Relaxed structures from a DFT study of gaseous Hf(OMe)4(AsH3); name: (arsine)tetramethoxohafnium

They can include metastable forms and fragments. An ion may have rearranged or come apart. Learned potentials proposed many of the starting structures.

The neutral form of Hf(OMe)4(AsH3) (1 As, 4 C, 15 H, 1 Hf and 4 O atoms, singlet), relaxed in ωB97X-D3(BJ):
25
pbc="F F F"
Hf -0.035 0.344 -0.028
C 1.964 0.087 2.587
O 1.172 0.434 1.499
H 1.914 -1.001 2.794
H 3.023 0.346 2.406
H 1.637 0.616 3.501
C -3.084 -0.643 0.761
O -1.906 -0.003 0.394
H -3.557 -0.138 1.623
H -3.811 -0.644 -0.072
H -2.901 -1.697 1.048
C -0.152 3.5 -1.006
O -0.031 2.137 -0.751
H 0.177 3.737 -2.034
H -1.201 3.832 -0.899
H 0.467 4.09 -0.306
C 1.107 -0.471 -2.88
O 0.66 -0.679 -1.568
H 0.488 -1.043 -3.596
H 1.059 0.597 -3.163
H 2.153 -0.808 -2.993
As 0.135 -2.568 0.655
H -0.195 -3.376 1.894
H -0.586 -3.476 -0.31
H 1.503 -3.17 0.443

The cation of Hf(OMe)4(AsH3) (1 As, 4 C, 15 H, 1 Hf and 4 O atoms, charge +1, doublet), relaxed in ωB97X-D3(BJ):
25
pbc="F F F"
Hf 0.002 0.043 0.072
C 0.938 -0.533 -3.082
O 1.094 0.25 -1.86
H 1.884 -1.046 -3.305
H 0.146 -1.261 -2.88
H 0.647 0.136 -3.903
C 1.513 -1.216 2.722
O 0.996 -0.632 1.546
H 1.458 -2.314 2.654
H 2.566 -0.92 2.854
H 0.935 -0.881 3.597
C -1.906 -2.446 -0.937
O -1.015 -1.388 -0.662
H -2.947 -2.107 -0.82
H -1.763 -2.8 -1.971
H -1.721 -3.287 -0.249
C -2.196 2.316 1.019
O -1.198 1.443 0.539
H -1.902 3.361 0.827
H -2.333 2.178 2.103
H -3.151 2.116 0.508
As 1.899 2.283 0.567
H 1.357 3.633 0.956
H 1.781 0.922 -1.966
H 2.917 2.15 1.668

The anion of Hf(OMe)4(AsH3) (1 As, 4 C, 15 H, 1 Hf and 4 O atoms, charge -1, doublet), relaxed in ωB97X-D3(BJ):
25
pbc="F F F"
Hf 0.324 -0.416 -0.091
C 2.779 -0.157 -2.22
O 1.763 -0.688 -1.453
H 3.748 -0.658 -2.012
H 2.577 -0.277 -3.306
H 2.922 0.927 -2.03
C 0.916 -1.52 2.768
O 1.263 -1.308 1.439
H 0.647 -2.582 2.952
H 1.761 -1.277 3.445
H 0.049 -0.902 3.077
C -2.43 -1.583 -0.972
O -1.049 -1.663 -0.846
H -2.889 -1.022 -0.132
H -2.723 -1.069 -1.911
H -2.885 -2.595 -0.993
C -1.428 1.692 1.657
O -1.029 0.493 1.101
H -2.425 2.008 1.28
H -0.718 2.514 1.431
H -1.509 1.621 2.763
As -0.488 1.693 -1.909
H -0.824 2.967 -1.155
H 0.922 1.516 -0.288
H 0.727 2.289 -2.597

The neutral form of Hf(OMe)3(AsH3) (1 As, 3 C, 12 H, 1 Hf and 3 O atoms, doublet), relaxed in ωB97X-D3(BJ):
20
pbc="F F F"
Hf 0.145 0.269 0.143
C -2.81 -0.617 1.381
O -1.513 -0.321 0.971
H -2.86 -1.622 1.84
H -3.512 -0.601 0.527
H -3.166 0.116 2.127
C 1.302 -0.963 -2.725
O 0.922 -0.463 -1.483
H 0.457 -0.947 -3.438
H 1.654 -2.008 -2.641
H 2.123 -0.362 -3.157
C 0.273 3.581 0.012
O 0.196 2.193 0.076
H 0.995 3.968 0.753
H 0.6 3.913 -0.99
H -0.71 4.04 0.221
As 1.192 -2.126 1.301
H 0.899 -3.614 1.088
H 1.122 -2.178 2.806
H 2.691 -2.258 1.192

The cation of Hf(OMe)3(AsH3) (1 As, 3 C, 12 H, 1 Hf and 3 O atoms, charge +1, singlet), relaxed in ωB97X-D3(BJ):
20
pbc="F F F"
Hf -0.009 0.023 -0.014
C -3.286 -0.384 0.015
O -1.874 -0.303 0.075
H -3.627 -1.263 0.585
H -3.611 -0.487 -1.031
H -3.733 0.522 0.45
C 1.358 -0.589 -2.958
O 0.832 -0.416 -1.655
H 0.54 -0.753 -3.674
H 2.027 -1.463 -2.969
H 1.929 0.304 -3.254
C 0.973 2.875 1.331
O 0.609 1.597 0.842
H 1.7 2.761 2.148
H 1.43 3.467 0.524
H 0.083 3.4 1.71
As 0.984 -1.961 1.664
H 0.681 -3.378 1.284
H 0.523 -1.936 3.088
H 2.47 -2.016 1.838

The anion of Hf(OMe)3(AsH3) (1 As, 3 C, 12 H, 1 Hf and 3 O atoms, charge -1, triplet), relaxed in ωB97X-D3(BJ):
20
pbc="F F F"
Hf 0.601 0.002 0.073
C -1.859 -0.15 2.186
O -0.712 0.301 1.562
H -1.627 -0.843 3.021
H -2.525 -0.696 1.485
H -2.446 0.692 2.613
C 1.385 -1.42 -2.748
O 1.413 -0.578 -1.656
H 2.092 -2.268 -2.63
H 1.668 -0.885 -3.68
H 0.376 -1.856 -2.91
C 0.471 3.101 0.498
O 0.895 1.961 -0.176
H -0.221 2.856 1.329
H 1.331 3.654 0.928
H -0.055 3.798 -0.187
As -0.277 -2.797 0.261
H -1.545 -3.223 -0.479
H -0.96 -0.987 -0.677
H 1.995 -0.661 1.186
